Relaxed structures from a DFT study of these cases:
- the etch step (*Si)SiF3 + H2O2(g) → *Si(OH) + SiF3(OH)(g) (H2O2 breaking the last Si-Si back bond; once the site has reacted with 2 HF) on Si(111), with one H on each top Si atom
- the etch step H2O2(g) → OH (on its neighbour Si) + OH (on the site's own Si), with the surface's Si-Si (the named bond) parted, which frees SiF3(OH) (the first reaction of H2O2 near the Si-Si back bond of (*Si)SiF3; once the site has reacted with 2 HF) on Si(111), with one H on each top Si atom

They can include metastable forms and reference structures, such as a clean host or a free molecule. Learned potentials proposed many of the starting structures, and made any amorphous part.

A slab (H20OSi53), relaxed in r2SCAN+rVV10 with the first 27 atoms held:
74
Lattice="11.531 0 0 -5.7655 9.9861 0 0 0 25" pbc="T T F"
H 1.922 1.11 6
H 5.765 1.11 6
H 9.609 1.11 6
H 0 4.438 6
H 3.844 4.438 6
H 7.687 4.438 6
H -1.922 7.767 6
H 1.922 7.767 6
H 5.766 7.767 6
Si 1.922 1.11 7.496
Si 5.765 1.11 7.496
Si 9.609 1.11 7.496
Si 0 4.438 7.496
Si 3.844 4.438 7.496
Si 7.687 4.438 7.496
Si -1.922 7.767 7.496
Si 1.922 7.767 7.496
Si 5.766 7.767 7.496
Si 0 0 8.28
Si 3.844 0 8.28
Si 7.687 0 8.28
Si -1.922 3.329 8.28
Si 1.922 3.329 8.28
Si 5.766 3.329 8.28
Si -3.844 6.657 8.28
Si 0 6.657 8.28
Si 3.844 6.657 8.28
Si 1.934 3.318 10.645
Si 5.76 3.329 10.643
Si 9.607 3.312 10.627
Si -3.82 6.669 10.604
Si -0.025 6.66 10.606
Si 3.845 6.652 10.625
Si 1.921 9.976 10.626
Si 5.766 9.977 10.627
Si 3.847 0.066 10.667
Si 0.003 2.208 11.411
Si 7.682 2.206 11.414
Si -1.926 5.529 11.408
Si 1.893 5.553 11.36
Si 5.799 5.564 11.365
Si -3.828 8.881 11.394
Si -0.01 8.872 11.393
Si 3.843 8.866 11.412
Si 3.852 2.287 11.589
Si 1.776 5.55 13.685
Si 5.869 5.567 13.689
Si -3.85 8.804 13.733
Si 0.016 8.775 13.729
Si -0.008 2.167 13.758
Si 7.679 2.166 13.763
Si -1.952 5.495 13.758
Si 3.846 8.833 13.762
Si 3.863 2.025 14.036
H 2.966 4.794 14.103
H 4.658 4.861 14.111
Si 9.602 1.065 14.524
Si -0.054 4.385 14.518
Si 7.683 4.382 14.529
Si -1.924 7.712 14.515
Si 1.93 7.71 14.519
Si 5.773 7.731 14.518
Si 5.845 0.943 14.563
Si 1.853 0.982 14.557
O 4.005 3.151 15.26
H 3.247 3.719 15.436
H 1.764 0.924 16.05
H 9.608 1.075 16.019
H -0.015 4.418 16.013
H 7.676 4.417 16.022
H -1.921 7.734 16.01
H 1.9 7.704 16.014
H 5.795 7.727 16.012
H 5.934 0.878 16.053

A slab (H20OSi53), relaxed in r2SCAN+rVV10 with the first 27 atoms held:
74
Lattice="11.531 0 0 -5.7655 9.9861 0 0 0 25" pbc="T T F"
H 1.922 1.11 6
H 5.765 1.11 6
H 9.609 1.11 6
H 0 4.438 6
H 3.844 4.438 6
H 7.687 4.438 6
H -1.922 7.767 6
H 1.922 7.767 6
H 5.766 7.767 6
Si 1.922 1.11 7.496
Si 5.765 1.11 7.496
Si 9.609 1.11 7.496
Si 0 4.438 7.496
Si 3.844 4.438 7.496
Si 7.687 4.438 7.496
Si -1.922 7.767 7.496
Si 1.922 7.767 7.496
Si 5.766 7.767 7.496
Si 0 0 8.28
Si 3.844 0 8.28
Si 7.687 0 8.28
Si -1.922 3.329 8.28
Si 1.922 3.329 8.28
Si 5.766 3.329 8.28
Si -3.844 6.657 8.28
Si 0 6.657 8.28
Si 3.844 6.657 8.28
Si 1.933 3.323 10.644
Si 5.758 3.326 10.643
Si 9.609 3.314 10.627
Si -3.819 6.671 10.604
Si -0.022 6.659 10.607
Si 3.839 6.653 10.625
Si 1.922 9.975 10.626
Si 5.767 9.98 10.627
Si 3.849 0.065 10.667
Si 0.005 2.21 11.416
Si 7.684 2.206 11.409
Si -1.927 5.531 11.407
Si 1.893 5.554 11.374
Si 5.796 5.564 11.355
Si -3.828 8.884 11.395
Si -0.009 8.87 11.393
Si 3.846 8.867 11.413
Si 3.848 2.287 11.586
Si 1.794 5.533 13.699
Si 5.875 5.586 13.678
Si -3.841 8.82 13.733
Si 0.027 8.762 13.73
Si -0.004 2.179 13.765
Si 7.683 2.16 13.756
Si -1.951 5.499 13.757
Si 3.845 8.835 13.763
Si 3.862 2.026 14.032
H 4.625 4.928 14.087
H 2.932 4.731 14.161
Si 5.846 0.936 14.548
Si 9.609 1.069 14.525
Si -0.055 4.396 14.526
Si 7.682 4.38 14.517
Si -1.923 7.715 14.515
Si 1.94 7.697 14.523
Si 5.782 7.748 14.517
Si 1.855 0.993 14.57
O 3.827 3.161 15.255
H 4.628 3.672 15.41
H 5.933 0.893 16.042
H 9.604 1.079 16.021
H -0.034 4.427 16.02
H 7.656 4.413 16.013
H -1.921 7.736 16.01
H 1.909 7.709 16.018
H 5.803 7.727 16.012
H 1.767 0.919 16.06

A slab (H20OSi53), relaxed in r2SCAN+rVV10 with the first 27 atoms held:
74
Lattice="11.531 0 0 -5.7655 9.9861 0 0 0 25" pbc="T T F"
H 1.922 1.11 6
H 5.766 1.11 6
H 9.609 1.11 6
H 0 4.438 6
H 3.844 4.438 6
H 7.687 4.438 6
H -1.922 7.767 6
H 1.922 7.767 6
H 5.766 7.767 6
Si 1.922 1.11 7.496
Si 5.766 1.11 7.496
Si 9.609 1.11 7.496
Si 0 4.438 7.496
Si 3.844 4.438 7.496
Si 7.687 4.438 7.496
Si -1.922 7.767 7.496
Si 1.922 7.767 7.496
Si 5.766 7.767 7.496
Si 0 0 8.28
Si 3.844 0 8.28
Si 7.687 0 8.28
Si -1.922 3.329 8.28
Si 1.922 3.329 8.28
Si 5.766 3.329 8.28
Si -3.844 6.658 8.28
Si 0 6.658 8.28
Si 3.844 6.658 8.28
Si -1.913 3.314 10.628
Si 1.923 3.335 10.643
Si 5.751 3.313 10.645
Si -3.812 6.648 10.607
Si -0.017 6.682 10.605
Si 3.852 6.654 10.626
Si 1.92 9.983 10.629
Si 5.765 9.973 10.626
Si 3.828 0.062 10.663
Si 0.009 2.205 11.416
Si 7.689 2.213 11.416
Si -1.897 5.53 11.412
Si 5.8 5.542 11.366
Si 1.897 5.576 11.365
Si -3.841 8.856 11.393
Si -0.02 8.898 11.398
Si 3.843 8.868 11.414
Si 3.823 2.283 11.576
Si 5.952 5.496 13.693
Si 1.865 5.635 13.69
Si -3.891 8.708 13.728
Si -0.032 8.885 13.74
Si 0.031 2.156 13.767
Si 7.712 2.186 13.765
Si -1.8 5.496 13.763
Si 3.831 8.839 13.766
Si 3.766 2.038 14.017
H 4.874 4.579 14.106
H 3.188 5.136 14.079
Si 9.629 1.072 14.529
Si 0.105 4.373 14.539
Si 7.829 4.402 14.52
Si -1.914 7.715 14.516
Si 5.713 7.654 14.53
Si 1.866 7.802 14.513
Si 1.832 0.873 14.553
Si 5.808 1.07 14.571
O 3.438 3.172 15.197
H 4.112 3.831 15.396
H 1.756 0.83 16.045
H 9.621 1.079 16.025
H 0.088 4.411 16.032
H 7.773 4.43 16.015
H -1.921 7.737 16.012
H 5.761 7.667 16.025
H 1.859 7.774 16.009
H 5.894 0.987 16.063

A slab (F3H21O2Si54), relaxed in r2SCAN+rVV10 with the first 27 atoms held:
80
Lattice="11.531 0 0 -5.7655 9.9861 0 0 0 27.5" pbc="T T F"
H 1.922 1.11 6
H 5.765 1.11 6
H 9.609 1.11 6
H 0 4.438 6
H 3.844 4.438 6
H 7.687 4.438 6
H -1.922 7.767 6
H 1.922 7.767 6
H 5.766 7.767 6
Si 1.922 1.11 7.496
Si 5.765 1.11 7.496
Si 9.609 1.11 7.496
Si 0 4.438 7.496
Si 3.844 4.438 7.496
Si 7.687 4.438 7.496
Si -1.922 7.767 7.496
Si 1.922 7.767 7.496
Si 5.766 7.767 7.496
Si 0 0 8.28
Si 3.844 0 8.28
Si 7.687 0 8.28
Si -1.922 3.329 8.28
Si 1.922 3.329 8.28
Si 5.766 3.329 8.28
Si -3.844 6.657 8.28
Si 0 6.657 8.28
Si 3.844 6.657 8.28
Si 5.769 3.339 10.642
Si 9.611 3.305 10.617
Si -3.802 6.69 10.589
Si -0.011 6.662 10.612
Si 3.847 6.652 10.626
Si 1.915 9.97 10.628
Si 5.765 9.976 10.632
Si 3.842 0.063 10.677
Si 1.918 3.331 10.652
Si 5.824 5.582 11.326
Si 0 2.204 11.427
Si 7.686 2.202 11.402
Si -1.924 5.525 11.364
Si 1.903 5.558 11.402
Si -3.834 8.885 11.425
Si -0.018 8.873 11.414
Si 3.84 8.864 11.416
Si 3.846 2.3 11.569
Si 5.857 5.526 13.636
Si 7.683 2.156 13.744
Si -1.965 5.484 13.687
Si 1.761 5.55 13.742
Si -0.001 2.169 13.778
H 4.652 4.704 13.845
Si -3.876 8.77 13.773
Si -0.028 8.781 13.758
Si 3.828 8.823 13.767
Si 3.839 2.102 14.012
H 2.942 4.782 14.202
Si 9.604 1.056 14.525
Si -0.1 4.392 14.525
Si 7.684 4.374 14.492
Si -1.95 7.661 14.525
Si 1.903 7.729 14.542
Si 5.724 7.676 14.529
Si 1.859 0.965 14.583
Si 5.822 0.976 14.554
H 6.015 0.94 16.035
H 9.588 1.071 16.02
Si 3.692 3.435 15.961
H 7.681 4.428 15.984
H -0.198 4.468 16.009
H -1.935 7.525 16.004
H 1.885 7.743 16.038
H 5.743 7.65 16.02
H 1.74 0.944 16.071
F 4.511 4.764 16.24
F 2.208 3.748 16.426
F 4.216 2.469 17.123
O -1.992 9.69 17.103
H -0.15 9.259 17.168
H 3.781 0.606 17.457
O -0.865 9.111 17.806

A slab (F3H21O2Si54), relaxed in r2SCAN+rVV10 with the first 27 atoms held:
80
Lattice="11.531 0 0 -5.7655 9.9861 0 0 0 27.5" pbc="T T F"
H 1.922 1.11 6
H 5.765 1.11 6
H 9.609 1.11 6
H 0 4.438 6
H 3.844 4.438 6
H 7.687 4.438 6
H -1.922 7.767 6
H 1.922 7.767 6
H 5.766 7.767 6
Si 1.922 1.11 7.496
Si 5.765 1.11 7.496
Si 9.609 1.11 7.496
Si 0 4.438 7.496
Si 3.844 4.438 7.496
Si 7.687 4.438 7.496
Si -1.922 7.767 7.496
Si 1.922 7.767 7.496
Si 5.766 7.767 7.496
Si 0 0 8.28
Si 3.844 0 8.28
Si 7.687 0 8.28
Si -1.922 3.329 8.28
Si 1.922 3.329 8.28
Si 5.766 3.329 8.28
Si -3.844 6.657 8.28
Si 0 6.657 8.28
Si 3.844 6.657 8.28
Si 1.916 3.338 10.648
Si 5.773 3.338 10.645
Si 9.61 3.316 10.623
Si -3.818 6.671 10.601
Si -0.018 6.666 10.604
Si 3.844 6.653 10.631
Si 1.926 9.974 10.628
Si 5.759 9.975 10.629
Si 3.843 0.064 10.664
Si -0.001 2.206 11.415
Si 7.691 2.205 11.412
Si -1.92 5.535 11.39
Si 1.893 5.567 11.391
Si 5.802 5.569 11.373
Si -3.833 8.881 11.389
Si -0.012 8.879 11.385
Si 3.843 8.861 11.436
Si 3.845 2.301 11.55
Si -1.924 5.494 13.729
Si 1.804 5.541 13.727
Si 5.882 5.524 13.701
Si -3.864 8.767 13.721
Si 0.015 8.772 13.715
Si -0.004 2.165 13.762
Si 7.693 2.161 13.758
Si 3.837 8.815 13.796
Si 3.845 2.051 13.976
H 4.694 4.723 14.056
H 2.992 4.756 14.117
Si 1.851 0.948 14.54
Si 5.837 0.949 14.537
Si 9.611 1.053 14.534
Si -0.046 4.383 14.523
Si 7.729 4.378 14.52
Si -1.922 7.705 14.502
Si 5.761 7.694 14.533
Si 1.911 7.711 14.555
H 1.741 0.899 16.029
H 5.957 0.893 16.024
H 9.609 1.088 16.028
Si 3.832 3.178 16.028
H -0.096 4.426 16.014
H 7.759 4.422 16.011
H -1.922 7.721 15.996
H 5.876 7.726 16.02
H 1.786 7.761 16.036
F 2.527 3.996 16.451
F 5.05 4.11 16.45
O 3.867 6.724 17.047
F 3.875 2.009 17.099
H 4.642 6.241 17.367
H 2.448 5.613 17.606
O 2.88 6.361 18.045

A slab (F3H21O2Si54), relaxed in r2SCAN+rVV10 with the first 27 atoms held:
80
Lattice="11.531 0 0 -5.7655 9.9861 0 0 0 27.5" pbc="T T F"
H 1.922 1.11 6
H 5.765 1.11 6
H 9.609 1.11 6
H 0 4.438 6
H 3.844 4.438 6
H 7.687 4.438 6
H -1.922 7.767 6
H 1.922 7.767 6
H 5.766 7.767 6
Si 1.922 1.11 7.496
Si 5.765 1.11 7.496
Si 9.609 1.11 7.496
Si 0 4.438 7.496
Si 3.844 4.438 7.496
Si 7.687 4.438 7.496
Si -1.922 7.767 7.496
Si 1.922 7.767 7.496
Si 5.766 7.767 7.496
Si 0 0 8.28
Si 3.844 0 8.28
Si 7.687 0 8.28
Si -1.922 3.329 8.28
Si 1.922 3.329 8.28
Si 5.766 3.329 8.28
Si -3.844 6.657 8.28
Si 0 6.657 8.28
Si 3.844 6.657 8.28
Si 5.771 3.337 10.642
Si 9.609 3.313 10.624
Si -3.807 6.683 10.591
Si -0.009 6.659 10.613
Si 3.845 6.651 10.628
Si 1.919 9.974 10.625
Si 5.763 9.978 10.627
Si 3.842 0.061 10.671
Si 1.918 3.335 10.652
Si 5.818 5.577 11.338
Si 0 2.206 11.421
Si 7.687 2.204 11.409
Si -1.923 5.534 11.387
Si 1.904 5.557 11.417
Si -3.837 8.882 11.407
Si -0.014 8.872 11.394
Si 3.842 8.864 11.412
Si 3.845 2.297 11.557
Si -1.962 5.496 13.724
Si 5.851 5.516 13.653
Si -3.889 8.76 13.748
Si -0.007 8.782 13.727
Si -0.003 2.167 13.771
Si 7.685 2.157 13.753
Si 1.778 5.556 13.764
Si 3.825 8.822 13.76
H 4.652 4.691 13.888
Si 3.84 2.073 13.988
H 2.951 4.778 14.226
Si 5.827 0.96 14.547
Si 9.607 1.052 14.524
Si -0.089 4.388 14.524
Si 7.685 4.375 14.508
Si -1.939 7.701 14.514
Si 5.717 7.671 14.527
Si 1.855 0.949 14.557
Si 1.906 7.74 14.553
H 1.769 0.904 16.048
H 5.967 0.881 16.029
H 9.605 1.069 16.019
Si 3.724 3.301 15.992
H -0.198 4.419 16.011
H 7.68 4.423 16
H -1.931 7.703 16.007
H 5.739 7.658 16.02
H 1.888 7.801 16.039
F 4.625 4.563 16.308
F 2.247 3.713 16.445
F 4.131 2.244 17.103
H 1.365 5.143 17.433
O 1.236 6.006 17.852
O 2.623 6.38 18.071
H 2.664 6.33 19.035

A slab (F3H21O2Si54), relaxed in r2SCAN+rVV10 with the first 27 atoms held:
80
Lattice="11.531 0 0 -5.7655 9.9861 0 0 0 27.5" pbc="T T F"
H 1.922 1.11 6
H 5.765 1.11 6
H 9.609 1.11 6
H 0 4.438 6
H 3.844 4.438 6
H 7.687 4.438 6
H -1.922 7.767 6
H 1.922 7.767 6
H 5.766 7.767 6
Si 1.922 1.11 7.496
Si 5.765 1.11 7.496
Si 9.609 1.11 7.496
Si 0 4.438 7.496
Si 3.844 4.438 7.496
Si 7.687 4.438 7.496
Si -1.922 7.767 7.496
Si 1.922 7.767 7.496
Si 5.766 7.767 7.496
Si 0 0 8.28
Si 3.844 0 8.28
Si 7.687 0 8.28
Si -1.922 3.329 8.28
Si 1.922 3.329 8.28
Si 5.766 3.329 8.28
Si -3.844 6.657 8.28
Si 0 6.657 8.28
Si 3.844 6.657 8.28
Si 1.915 3.333 10.646
Si 9.614 3.31 10.627
Si -3.833 6.66 10.604
Si -0.033 6.68 10.593
Si 3.844 6.653 10.626
Si -5.764 9.982 10.629
Si 1.927 9.979 10.629
Si 3.847 0.061 10.671
Si 5.772 3.332 10.65
Si 1.877 5.574 11.339
Si 0.003 2.207 11.439
Si 7.692 2.207 11.427
Si -1.923 5.535 11.376
Si 5.787 5.558 11.398
Si -3.831 8.871 11.383
Si -0.004 8.882 11.405
Si 3.849 8.865 11.417
Si 3.844 2.298 11.56
Si -1.901 5.498 13.707
Si 1.824 5.527 13.654
Si 5.904 5.541 13.736
Si -3.838 8.778 13.712
Si 0.039 8.77 13.746
Si 0.008 2.162 13.799
Si 7.699 2.168 13.779
Si 3.861 8.828 13.768
H 3.012 4.699 13.931
Si 3.846 2.07 13.993
H 4.717 4.775 14.177
Si -0.016 4.399 14.504
Si 7.765 4.39 14.53
Si -1.907 7.699 14.5
Si 1.962 7.682 14.523
Si 5.782 7.721 14.535
Si 1.872 0.944 14.556
Si 5.837 0.958 14.56
Si 9.615 1.053 14.551
H 1.781 0.787 16.03
H 9.604 1.052 16.044
Si 3.96 3.302 15.997
H -0.046 4.546 15.987
H 7.854 4.456 16.015
H -1.924 7.699 15.995
H 1.93 7.665 16.016
H 5.818 7.743 16.027
H 5.924 0.908 16.052
F 5.403 3.806 16.423
F 2.988 4.504 16.355
F 3.64 2.21 17.122
O 0.643 2.65 17.341
H 0.608 3.488 17.822
H 2.029 1.679 18.157
O 1.089 1.747 18.384

A slab (F3H21O2Si54), relaxed in r2SCAN+rVV10 with the first 27 atoms held:
80
Lattice="11.531 0 0 -5.7655 9.9861 0 0 0 27.5" pbc="T T F"
H 1.922 1.11 6
H 5.765 1.11 6
H 9.609 1.11 6
H 0 4.438 6
H 3.844 4.438 6
H 7.687 4.438 6
H -1.922 7.767 6
H 1.922 7.767 6
H 5.766 7.767 6
Si 1.922 1.11 7.496
Si 5.765 1.11 7.496
Si 9.609 1.11 7.496
Si 0 4.438 7.496
Si 3.844 4.438 7.496
Si 7.687 4.438 7.496
Si -1.922 7.767 7.496
Si 1.922 7.767 7.496
Si 5.766 7.767 7.496
Si 0 0 8.28
Si 3.844 0 8.28
Si 7.687 0 8.28
Si -1.922 3.329 8.28
Si 1.922 3.329 8.28
Si 5.766 3.329 8.28
Si -3.844 6.657 8.28
Si 0 6.657 8.28
Si 3.844 6.657 8.28
Si 5.77 3.337 10.641
Si 9.614 3.311 10.618
Si -3.807 6.682 10.591
Si -0.01 6.666 10.613
Si 3.846 6.651 10.627
Si 1.915 9.971 10.628
Si 5.76 9.977 10.629
Si 3.845 0.06 10.676
Si 1.917 3.333 10.65
Si 5.817 5.576 11.338
Si 0.001 2.205 11.426
Si 7.691 2.205 11.396
Si -1.92 5.531 11.374
Si 1.902 5.558 11.403
Si -3.837 8.882 11.405
Si -0.015 8.873 11.426
Si 3.838 8.863 11.417
Si 3.843 2.298 11.559
Si 7.69 2.161 13.734
Si -1.946 5.487 13.704
Si 5.863 5.513 13.653
Si 1.782 5.55 13.742
Si -3.889 8.759 13.745
Si -0.002 2.166 13.778
Si -0.012 8.79 13.776
Si 3.822 8.82 13.768
H 4.674 4.678 13.902
Si 3.838 2.075 13.991
H 2.972 4.793 14.194
Si 9.602 1.053 14.524
Si -0.076 4.389 14.528
Si 7.703 4.374 14.496
Si -1.951 7.681 14.51
Si 5.72 7.67 14.523
Si 1.857 0.947 14.561
Si 5.836 0.986 14.557
Si 1.906 7.723 14.56
H 6.022 0.989 16.03
H 9.584 1.072 16.018
Si 3.71 3.315 15.988
H 7.705 4.418 15.989
H -0.17 4.455 16.012
H -2.001 7.603 15.998
H 5.754 7.659 16.016
H 1.77 0.903 16.053
H 1.904 7.729 16.052
F 4.699 4.506 16.327
F 2.273 3.82 16.431
F 4.046 2.234 17.119
O -0.847 9.165 17.447
H -1.438 8.644 18.007
H 5.045 0.909 18.165
O 5.484 0.087 18.428

A slab (H20OSi53), relaxed in r2SCAN+rVV10 with the first 27 atoms held:
74
Lattice="11.531 0 0 -5.7655 9.9861 0 0 0 27.5" pbc="T T F"
H 1.922 1.11 6
H 5.765 1.11 6
H 9.609 1.11 6
H 0 4.438 6
H 3.844 4.438 6
H 7.687 4.438 6
H -1.922 7.767 6
H 1.922 7.767 6
H 5.766 7.767 6
Si 1.922 1.11 7.496
Si 5.765 1.11 7.496
Si 9.609 1.11 7.496
Si 0 4.438 7.496
Si 3.844 4.438 7.496
Si 7.687 4.438 7.496
Si -1.922 7.767 7.496
Si 1.922 7.767 7.496
Si 5.766 7.767 7.496
Si 0 0 8.28
Si 3.844 0 8.28
Si 7.687 0 8.28
Si -1.922 3.329 8.28
Si 1.922 3.329 8.28
Si 5.766 3.329 8.28
Si -3.844 6.657 8.28
Si 0 6.657 8.28
Si 3.844 6.657 8.28
Si 1.934 3.318 10.645
Si 5.76 3.329 10.643
Si 9.607 3.312 10.627
Si -3.82 6.669 10.604
Si -0.025 6.66 10.606
Si 3.845 6.652 10.625
Si 1.921 9.976 10.626
Si 5.766 9.977 10.627
Si 3.847 0.066 10.667
Si 0.003 2.208 11.411
Si 7.682 2.206 11.414
Si -1.926 5.529 11.408
Si 1.893 5.553 11.36
Si 5.799 5.564 11.365
Si -3.828 8.881 11.395
Si -0.01 8.872 11.393
Si 3.843 8.866 11.412
Si 3.852 2.287 11.588
Si 1.776 5.55 13.685
Si 5.869 5.567 13.689
Si -3.85 8.804 13.733
Si 0.016 8.775 13.729
Si -0.008 2.167 13.758
Si 7.679 2.166 13.763
Si -1.952 5.495 13.758
Si 3.846 8.833 13.762
Si 3.862 2.025 14.036
H 2.966 4.794 14.103
H 4.657 4.861 14.111
Si 9.602 1.065 14.524
Si -0.055 4.385 14.518
Si 7.683 4.382 14.529
Si -1.924 7.712 14.515
Si 1.93 7.71 14.519
Si 5.773 7.731 14.518
Si 5.845 0.943 14.563
Si 1.853 0.982 14.557
O 4.005 3.151 15.26
H 3.247 3.719 15.436
H 1.764 0.924 16.05
H 9.608 1.075 16.019
H -0.015 4.418 16.013
H 7.676 4.417 16.022
H -1.921 7.734 16.01
H 1.9 7.704 16.014
H 5.795 7.727 16.012
H 5.934 0.878 16.053

A slab (H20OSi53), relaxed in r2SCAN+rVV10 with the first 27 atoms held:
74
Lattice="11.531 0 0 -5.7655 9.9861 0 0 0 27.5" pbc="T T F"
H 1.922 1.11 6
H 5.765 1.11 6
H 9.609 1.11 6
H 0 4.438 6
H 3.844 4.438 6
H 7.687 4.438 6
H -1.922 7.767 6
H 1.922 7.767 6
H 5.766 7.767 6
Si 1.922 1.11 7.496
Si 5.765 1.11 7.496
Si 9.609 1.11 7.496
Si 0 4.438 7.496
Si 3.844 4.438 7.496
Si 7.687 4.438 7.496
Si -1.922 7.767 7.496
Si 1.922 7.767 7.496
Si 5.766 7.767 7.496
Si 0 0 8.28
Si 3.844 0 8.28
Si 7.687 0 8.28
Si -1.922 3.329 8.28
Si 1.922 3.329 8.28
Si 5.766 3.329 8.28
Si -3.844 6.657 8.28
Si 0 6.657 8.28
Si 3.844 6.657 8.28
Si 1.933 3.323 10.644
Si 5.758 3.326 10.643
Si 9.609 3.314 10.627
Si -3.819 6.671 10.604
Si -0.022 6.659 10.607
Si 3.839 6.653 10.625
Si 1.922 9.975 10.626
Si 5.767 9.98 10.627
Si 3.849 0.065 10.667
Si 0.005 2.21 11.416
Si 7.684 2.206 11.409
Si -1.927 5.531 11.407
Si 1.893 5.554 11.374
Si 5.796 5.564 11.355
Si -3.828 8.884 11.395
Si -0.009 8.87 11.393
Si 3.846 8.867 11.413
Si 3.848 2.287 11.586
Si 1.794 5.533 13.7
Si 5.875 5.587 13.678
Si -3.841 8.82 13.733
Si 0.027 8.762 13.73
Si -0.004 2.179 13.765
Si 7.683 2.16 13.756
Si -1.951 5.499 13.757
Si 3.845 8.835 13.763
Si 3.863 2.026 14.032
H 4.624 4.928 14.087
H 2.932 4.731 14.161
Si 5.846 0.936 14.548
Si 9.609 1.069 14.525
Si -0.055 4.396 14.526
Si 7.682 4.38 14.517
Si -1.923 7.715 14.515
Si 1.94 7.697 14.523
Si 5.782 7.749 14.517
Si 1.855 0.994 14.57
O 3.827 3.161 15.255
H 4.628 3.672 15.41
H 5.933 0.893 16.042
H 9.605 1.079 16.021
H -0.035 4.427 16.02
H 7.656 4.413 16.013
H -1.921 7.736 16.01
H 1.909 7.709 16.018
H 5.803 7.727 16.012
H 1.767 0.919 16.06

A slab (H20OSi53), relaxed in r2SCAN+rVV10 with the first 27 atoms held:
74
Lattice="11.531 0 0 -5.7655 9.9861 0 0 0 27.5" pbc="T T F"
H 1.922 1.11 6
H 5.766 1.11 6
H 9.609 1.11 6
H 0 4.438 6
H 3.844 4.438 6
H 7.687 4.438 6
H -1.922 7.767 6
H 1.922 7.767 6
H 5.766 7.767 6
Si 1.922 1.11 7.496
Si 5.766 1.11 7.496
Si 9.609 1.11 7.496
Si 0 4.438 7.496
Si 3.844 4.438 7.496
Si 7.687 4.438 7.496
Si -1.922 7.767 7.496
Si 1.922 7.767 7.496
Si 5.766 7.767 7.496
Si 0 0 8.28
Si 3.844 0 8.28
Si 7.687 0 8.28
Si -1.922 3.329 8.28
Si 1.922 3.329 8.28
Si 5.766 3.329 8.28
Si -3.844 6.658 8.28
Si 0 6.658 8.28
Si 3.844 6.658 8.28
Si -1.913 3.314 10.628
Si 1.923 3.335 10.643
Si 5.751 3.313 10.645
Si -3.812 6.648 10.607
Si -0.017 6.681 10.605
Si 3.852 6.654 10.626
Si 1.92 9.983 10.629
Si 5.765 9.973 10.626
Si 3.828 0.062 10.663
Si 0.009 2.205 11.416
Si 7.689 2.213 11.416
Si -1.897 5.53 11.412
Si 5.8 5.542 11.366
Si 1.897 5.576 11.364
Si -3.841 8.856 11.393
Si -0.02 8.898 11.398
Si 3.843 8.868 11.414
Si 3.823 2.283 11.576
Si 5.952 5.496 13.693
Si 1.865 5.635 13.69
Si -3.891 8.708 13.728
Si -0.032 8.885 13.74
Si 0.031 2.156 13.767
Si 7.712 2.186 13.765
Si -1.8 5.496 13.763
Si 3.831 8.839 13.766
Si 3.766 2.038 14.017
H 4.874 4.579 14.105
H 3.188 5.135 14.079
Si 9.628 1.072 14.529
Si 0.105 4.372 14.539
Si 7.829 4.402 14.519
Si -1.914 7.715 14.516
Si 5.713 7.653 14.53
Si 1.866 7.802 14.513
Si 1.832 0.873 14.553
Si 5.808 1.07 14.571
O 3.438 3.172 15.197
H 4.111 3.831 15.396
H 1.756 0.83 16.045
H 9.621 1.079 16.025
H 0.088 4.411 16.032
H 7.772 4.43 16.015
H -1.921 7.737 16.012
H 5.761 7.667 16.024
H 1.859 7.774 16.008
H 5.894 0.987 16.062

A slab (H20OSi53), relaxed in r2SCAN+rVV10 with the first 27 atoms held:
74
Lattice="11.531 0 0 -5.7655 9.9861 0 0 0 27.5" pbc="T T F"
H 1.922 1.11 6
H 5.765 1.11 6
H 9.609 1.11 6
H 0 4.438 6
H 3.844 4.438 6
H 7.687 4.438 6
H -1.922 7.767 6
H 1.922 7.767 6
H 5.766 7.767 6
Si 1.922 1.11 7.496
Si 5.765 1.11 7.496
Si 9.609 1.11 7.496
Si 0 4.438 7.496
Si 3.844 4.438 7.496
Si 7.687 4.438 7.496
Si -1.922 7.767 7.496
Si 1.922 7.767 7.496
Si 5.766 7.767 7.496
Si 0 0 8.28
Si 3.844 0 8.28
Si 7.687 0 8.28
Si -1.922 3.329 8.28
Si 1.922 3.329 8.28
Si 5.766 3.329 8.28
Si -3.844 6.657 8.28
Si 0 6.657 8.28
Si 3.844 6.657 8.28
Si 1.938 3.313 10.645
Si 5.765 3.336 10.642
Si 9.604 3.313 10.628
Si -3.823 6.68 10.604
Si -0.028 6.651 10.607
Si 3.839 6.654 10.625
Si 1.922 9.974 10.627
Si 5.767 9.981 10.627
Si 3.857 0.064 10.665
Si 0.001 2.212 11.413
Si 7.68 2.204 11.415
Si -1.94 5.53 11.41
Si 1.891 5.545 11.364
Si 5.796 5.575 11.362
Si -3.823 8.895 11.398
Si -0.004 8.86 11.392
Si 3.846 8.867 11.412
Si 3.864 2.285 11.581
Si 1.744 5.509 13.689
Si 5.833 5.618 13.687
Si 0.042 8.721 13.726
Si -3.819 8.865 13.738
Si -0.018 2.181 13.762
Si 7.664 2.156 13.764
Si -2.023 5.494 13.76
Si 3.855 8.836 13.763
Si 3.913 2.033 14.025
H 2.848 4.623 14.1
H 4.533 5.068 14.08
Si 9.596 1.069 14.526
Si -0.122 4.398 14.517
Si 7.606 4.373 14.534
Si -1.926 7.711 14.515
Si 1.967 7.666 14.525
Si 5.811 7.785 14.513
Si 5.859 0.887 14.556
Si 1.875 1.049 14.567
O 4.199 3.161 15.221
H 3.504 3.796 15.42
H 5.943 0.836 16.047
H 9.603 1.077 16.021
H -0.067 4.429 16.011
H 7.618 4.413 16.027
H -1.919 7.734 16.01
H 1.924 7.675 16.019
H 5.819 7.763 16.008
H 1.787 0.974 16.059
